Relaxed structures from a DFT study of the aqueous cleavage of the Al-O bond of [Al(OH)3-OSi(OH)3]⁻ (a cluster model of a silicate of Al) by HF; 3 further explicit waters

They can include metastable forms and fragments. Learned potentials proposed many of the starting structures.

The reactants' complex (1 Al, 1 F, 13 H, 10 O and 1 Si atoms, charge -1, singlet), relaxed in B3LYP-D4 in a continuum of water:
26
pbc="F F F"
O -2.687 2.369 0.295
Si -1.3 1.503 0.101
O -0.197 2.441 -0.669
O -0.815 1.21 1.649
O -1.573 0.139 -0.705
Al -0.837 -1.347 -1.237
O 0.079 -1.031 -2.7
O -2.059 -2.588 -1.3
O 0.385 -1.816 0.061
F 2.447 -0.499 0.221
O 1.812 1.224 2.058
O 1.742 0.993 -1.862
O -0.848 -1.46 2.376
H -3.23 2.523 -0.492
H 0.542 1.955 -1.133
H 0.168 1.283 1.823
H 0.515 -1.769 -3.148
H -1.811 -3.463 -1.626
H -0.01 -1.799 0.983
H 1.277 -1.277 0.116
H 2.227 2.068 1.823
H 2.113 0.578 1.357
H 2.111 0.497 -1.089
H 1.192 0.305 -2.311
H -0.926 -0.487 2.226
H -0.318 -1.553 3.183

The products' complex (1 Al, 1 F, 13 H, 10 O and 1 Si atoms, charge -1, singlet), relaxed in B3LYP-D4 in a continuum of water:
26
pbc="F F F"
O 2.803 -0.359 0.332
Si 1.978 1.047 0.302
O 0.95 1.263 1.546
O 3.087 2.248 0.491
O 1.182 1.14 -1.132
Al -2.015 -0.953 0.867
O -2.121 -1.286 -0.855
O -1.643 0.761 1.166
O -0.738 -2.009 1.456
F -3.504 -1.294 1.649
O 0.162 -1.207 -2.323
O -1.249 2.253 -1.058
O 1.346 -2.537 -0.186
H 2.295 -1.202 0.149
H -0.019 1.057 1.425
H 3.894 2.208 -0.043
H -2.846 -0.873 -1.343
H -2.157 1.214 1.849
H 0.323 1.647 -1.156
H -0.41 -1.851 2.352
H -0.703 -1.228 -1.836
H 0.58 -0.377 -2.007
H -1.265 3.19 -0.813
H -1.501 1.761 -0.233
H 0.59 -2.398 0.445
H 0.98 -2.216 -1.044

An intermediate (1 Al, 1 F, 13 H, 10 O and 1 Si atoms, charge -1, singlet), relaxed in B3LYP-D4 in a continuum of water:
26
pbc="F F F"
O -0.203 -0.916 -1.556
Si -1.045 0.473 -1.225
O -2.617 0.16 -1.549
O -0.621 1.677 -2.258
O -0.801 0.912 0.304
Al 0.322 0.843 1.631
O 0.173 -0.747 2.371
O 1.714 2.741 -1.294
O 1.926 1.173 0.943
F -0.051 2.059 2.78
O 2.435 -0.731 -0.923
O -0.927 -2.563 0.669
O -3.505 -1.744 0.207
H 0.773 -0.891 -1.372
H -3.037 -0.511 -0.952
H 0.221 2.132 -2.003
H 0.814 -1.023 3.039
H 1.857 2.207 -0.47
H -0.624 -2.168 -0.176
H -3.877 -1.337 1.004
H 2.732 -1.542 -0.485
H -0.521 -1.967 1.351
H 2.66 1.379 1.539
H 2.352 -0.06 -0.196
H -2.617 -2.088 0.483
H 2.468 2.53 -1.864

An intermediate (1 Al, 1 F, 13 H, 10 O and 1 Si atoms, charge -1, singlet), relaxed in B3LYP-D4 in a continuum of water:
26
pbc="F F F"
O 2.418 -1.158 1.135
Si 2.177 0.063 0.09
O 2.179 1.536 0.778
O 3.353 0.184 -1.044
O 0.709 -0.279 -0.607
Al -0.972 -1.431 0.002
O -1.293 -1.505 -1.76
O -1.485 0.067 0.876
O 0.266 -2.492 0.752
F -2.373 -2.402 0.515
O 0.025 1.695 2.346
O -1.831 2.253 -0.694
O -0.454 0.876 -2.671
H 1.638 -1.809 1.112
H 1.427 1.686 1.417
H 3.604 -0.615 -1.529
H -2.123 -1.947 -1.981
H -2.322 -0.066 1.344
H 0.43 0.263 -1.404
H -0.088 -3.187 1.322
H 0.18 1.283 3.209
H -0.556 1.052 1.845
H -1.302 2.959 -0.292
H -1.708 1.469 -0.093
H -0.971 1.495 -2.103
H -0.928 0.011 -2.563
